Relaxed structures: Pm-3n Nb3Sn(100) on Fm-3m Cu(110)

2 cells of Nb3Sn(100) on 6 of Cu(110), with [01-1] along [001]; the film is strained by +1.2% and −4.6% in the plane and +1.5% along its normal. The learned potential PET-MAD placed the film on the substrate, for up to three pairs of terminations. DFT then relaxed up to 6 Å on each side of the interface, with the rest of the substrate held and the rest of the film rigid, and the same atoms of each slab alone.

The interface (60 Cu, 30 Nb and 10 Sn atoms), relaxed in r2SCAN+rVV10:
100
Lattice="0 7.1388 0 -7.5718 0 0 0 0 38.4" pbc="T T F"
Cu -6.306 1.783 6.968
Cu -3.782 1.783 6.968
Cu -1.258 1.783 6.968
Cu -6.306 5.352 6.968
Cu -3.782 5.352 6.968
Cu -1.258 5.352 6.968
Cu -7.568 3.568 8.103
Cu -5.044 3.568 8.103
Cu -2.52 3.568 8.103
Cu -7.568 7.137 8.103
Cu -5.044 7.137 8.103
Cu -2.52 7.137 8.103
Cu -6.305 1.785 9.401
Cu -3.781 1.785 9.401
Cu -1.257 1.785 9.401
Cu -6.305 5.354 9.401
Cu -3.781 5.354 9.401
Cu -1.257 5.354 9.401
Cu -7.57 0 10.636
Cu -5.046 0 10.636
Cu -2.523 0 10.636
Cu -7.57 3.569 10.636
Cu -5.046 3.569 10.636
Cu -2.523 3.569 10.636
Cu -6.31 1.785 11.874
Cu -3.786 1.785 11.874
Cu -1.262 1.785 11.874
Cu -6.31 5.354 11.874
Cu -3.786 5.354 11.874
Cu -1.262 5.354 11.874
Cu -2.53 -0.001 13.139
Cu -0.005 3.574 13.148
Cu -5.054 0.01 13.163
Cu -5.055 3.562 13.15
Cu -2.528 3.569 13.152
Cu -0.005 7.128 13.162
Cu -6.339 1.766 14.412
Cu -3.787 1.776 14.407
Cu -1.264 1.772 14.39
Cu -6.3 5.366 14.408
Cu -3.805 5.364 14.391
Cu -1.284 5.366 14.41
Cu -5.054 3.511 15.647
Cu -2.538 3.571 15.649
Cu -0.021 3.617 15.634
Cu -5.056 0.043 15.734
Cu -2.546 0.009 15.665
Cu -0.027 7.081 15.736
Cu -6.477 1.751 16.913
Cu -3.771 1.777 16.936
Cu -1.3 1.81 16.875
Cu -6.173 5.343 16.89
Cu -3.782 5.335 16.875
Cu -1.35 5.385 16.944
Cu -0.033 3.811 18.106
Cu -2.497 0.031 18.244
Cu -5.188 3.35 18.17
Cu -2.589 3.523 18.181
Cu -7.412 6.422 18.533
Cu -5.132 0.708 18.563
Nb -0.514 1.667 19.366
Nb -4.338 5.446 19.392
Nb -7.124 4.361 20.69
Nb -3.377 0.818 20.753
Nb -5.232 2.739 20.77
Sn -2.402 3.57 20.754
Nb -1.459 6.311 20.758
Sn -6.212 7.125 20.856
Nb -0.512 1.788 22.015
Nb -4.31 5.35 22.024
Sn -2.414 0.002 23.421
Nb -5.2 0.862 23.441
Nb -3.409 2.723 23.411
Sn -6.208 3.572 23.413
Nb -1.426 4.414 23.412
Nb -7.207 6.275 23.446
Nb -0.525 1.784 24.769
Nb -4.303 5.344 24.767
Nb -3.376 0.855 26.086
Nb -5.236 2.711 26.085
Sn -2.412 3.567 26.085
Nb -7.162 4.424 26.086
Nb -1.45 6.281 26.085
Sn -6.197 7.137 26.085
Nb -0.52 1.783 27.428
Nb -4.306 5.352 27.428
Sn -6.197 3.564 28.668
Sn -2.411 7.134 28.668
Nb -5.226 0.854 28.808
Nb -3.383 2.709 28.801
Nb -1.441 4.423 28.808
Nb -7.169 6.279 28.801
Nb -0.524 1.78 30.182
Nb -4.31 5.35 30.182
Nb -3.317 0.827 31.234
Nb -5.308 2.727 31.24
Nb -7.103 4.396 31.234
Nb -1.522 6.296 31.24
Sn -2.416 3.563 31.535
Sn -6.202 7.132 31.535

The strained slab of Pm-3n Nb3Sn(100) alone (30 Nb and 10 Sn atoms), relaxed in r2SCAN+rVV10:
40
Lattice="0 7.1388 0 -7.5718 0 0 0 0 25.6" pbc="T T F"
Nb -1.103 1.226 6.746
Nb -3.8 5.889 6.744
Sn -6.238 7.126 7.825
Sn -2.453 3.556 7.855
Nb -5.306 2.782 8.089
Nb -7.17 4.33 8.088
Nb -3.426 0.872 8.221
Nb -1.478 6.24 8.221
Nb -0.485 1.82 9.22
Nb -4.419 5.292 9.22
Nb -5.285 0.84 10.643
Nb -7.191 6.272 10.643
Nb -3.422 2.71 10.669
Sn -6.238 3.556 10.747
Nb -1.482 4.402 10.67
Sn -2.452 7.126 10.764
Nb -0.57 1.773 12.015
Nb -4.333 5.338 12.014
Nb -3.415 0.844 13.354
Nb -5.274 2.7 13.352
Sn -2.45 3.556 13.353
Nb -7.2 4.413 13.354
Nb -1.488 6.27 13.352
Sn -6.236 7.125 13.353
Nb -0.558 1.772 14.696
Nb -4.344 5.341 14.696
Sn -6.235 3.553 15.936
Sn -2.45 7.123 15.936
Nb -5.265 0.842 16.076
Nb -3.421 2.698 16.069
Nb -1.479 4.412 16.076
Nb -7.207 6.267 16.069
Nb -0.562 1.769 17.45
Nb -4.348 5.339 17.45
Nb -3.356 0.816 18.502
Nb -5.346 2.715 18.507
Nb -7.141 4.385 18.502
Nb -1.56 6.285 18.507
Sn -2.455 3.552 18.802
Sn -6.24 7.121 18.802

The interface (60 Cu, 30 Nb and 10 Sn atoms), relaxed in r2SCAN+rVV10:
100
Lattice="0 7.1388 0 -7.5718 0 0 0 0 38.4" pbc="T T F"
Cu -6.306 1.783 6.78
Cu -3.782 1.783 6.78
Cu -1.258 1.783 6.78
Cu -6.306 5.352 6.78
Cu -3.782 5.352 6.78
Cu -1.258 5.352 6.78
Cu -7.568 3.568 7.915
Cu -5.044 3.568 7.915
Cu -2.52 3.568 7.915
Cu -7.568 7.137 7.915
Cu -5.044 7.137 7.915
Cu -2.52 7.137 7.915
Cu -6.305 1.785 9.213
Cu -3.781 1.785 9.213
Cu -1.257 1.785 9.213
Cu -6.305 5.354 9.213
Cu -3.781 5.354 9.213
Cu -1.257 5.354 9.213
Cu -7.57 0 10.447
Cu -5.046 0 10.447
Cu -2.523 0 10.447
Cu -7.57 3.569 10.447
Cu -5.046 3.569 10.447
Cu -2.523 3.569 10.447
Cu -6.31 1.785 11.686
Cu -3.786 1.785 11.686
Cu -1.262 1.785 11.686
Cu -6.31 5.354 11.686
Cu -3.786 5.354 11.686
Cu -1.262 5.354 11.686
Cu -2.529 0.005 12.932
Cu 0 3.563 12.932
Cu -5.046 0.001 12.954
Cu -0.006 0 12.98
Cu -5.054 3.567 12.953
Cu -2.522 3.568 12.98
Cu -6.322 1.767 14.218
Cu -3.784 1.801 14.217
Cu -3.795 5.335 14.225
Cu -6.311 5.371 14.224
Cu -1.267 5.354 14.198
Cu -1.267 1.784 14.252
Cu -0.014 3.571 15.382
Cu -2.526 7.137 15.381
Cu -5.046 0.03 15.454
Cu -5.066 3.535 15.454
Cu -0.013 0.032 15.562
Cu -2.526 3.534 15.562
Cu -3.834 5.283 16.743
Cu -6.287 5.416 16.743
Cu -1.275 5.355 16.665
Cu -6.364 1.808 16.77
Cu -3.76 1.762 16.769
Cu -1.276 1.78 16.962
Cu -7.531 3.716 17.755
Cu -2.602 6.989 17.753
Cu -5.163 0.035 17.914
Cu -4.965 3.531 17.92
Cu -0.034 0.017 18.234
Cu -2.523 3.541 18.232
Sn -1.283 5.347 19.784
Nb -2.254 0.975 19.941
Sn -5.07 1.777 19.907
Nb -0.315 2.576 19.938
Nb -6.096 4.572 19.944
Nb -4.044 6.117 19.937
Nb -3.165 3.571 21.032
Nb -6.973 7.121 21.034
Nb -4.088 0.919 22.53
Nb -6.051 2.634 22.529
Nb -0.316 4.491 22.487
Sn -5.069 5.346 22.55
Nb -2.252 6.201 22.485
Sn -1.284 1.777 22.552
Nb -3.176 3.559 23.834
Nb -6.964 7.132 23.835
Nb -2.249 0.921 25.178
Sn -5.071 1.777 25.178
Nb -0.321 2.633 25.179
Nb -6.035 4.49 25.178
Sn -1.285 5.347 25.178
Nb -4.107 6.202 25.179
Nb -3.18 3.564 26.521
Nb -6.966 7.133 26.521
Sn -1.286 1.776 27.792
Sn -5.072 5.346 27.792
Nb -4.115 0.917 27.89
Nb -6.035 2.638 27.892
Nb -0.33 4.487 27.89
Nb -2.25 6.207 27.892
Nb -3.181 3.56 29.25
Nb -6.967 7.13 29.25
Nb -2.21 0.965 30.441
Nb -0.369 2.588 30.449
Nb -5.996 4.535 30.441
Nb -4.155 6.158 30.449
Sn -5.075 1.777 30.693
Sn -1.289 5.346 30.693
Nb -6.976 0 31.731
Nb -3.19 3.57 31.731

The strained slab of Pm-3n Nb3Sn(100) alone (30 Nb and 10 Sn atoms), relaxed in r2SCAN+rVV10:
40
Lattice="0 7.1388 0 -7.5718 0 0 0 0 25.6" pbc="T T F"
Sn -5.07 1.774 6.779
Sn -1.284 5.343 6.779
Nb -2.215 0.925 7.098
Nb -0.353 2.622 7.097
Nb -6.001 4.494 7.1
Nb -4.138 6.193 7.099
Nb -3.176 3.559 8.12
Nb -6.962 7.127 8.12
Nb -4.079 0.934 9.543
Nb -6.06 2.613 9.545
Nb -0.293 4.503 9.543
Nb -2.274 6.182 9.545
Sn -1.283 1.773 9.659
Sn -5.068 5.342 9.66
Nb -3.175 3.557 10.906
Nb -6.961 7.127 10.906
Nb -2.248 0.917 12.245
Sn -5.07 1.774 12.245
Nb -0.32 2.629 12.247
Nb -6.034 4.487 12.245
Sn -1.284 5.343 12.245
Nb -4.106 6.199 12.247
Nb -3.179 3.56 13.588
Nb -6.965 7.129 13.588
Sn -1.285 1.773 14.859
Sn -5.071 5.342 14.859
Nb -4.114 0.914 14.958
Nb -6.034 2.634 14.96
Nb -0.328 4.483 14.958
Nb -2.248 6.203 14.96
Nb -3.18 3.557 16.318
Nb -6.966 7.126 16.318
Nb -2.209 0.962 17.508
Nb -0.368 2.585 17.517
Nb -5.995 4.531 17.508
Nb -4.154 6.154 17.517
Sn -5.074 1.773 17.761
Sn -1.288 5.343 17.761
Nb -3.189 3.566 18.799
Nb -6.975 7.136 18.799
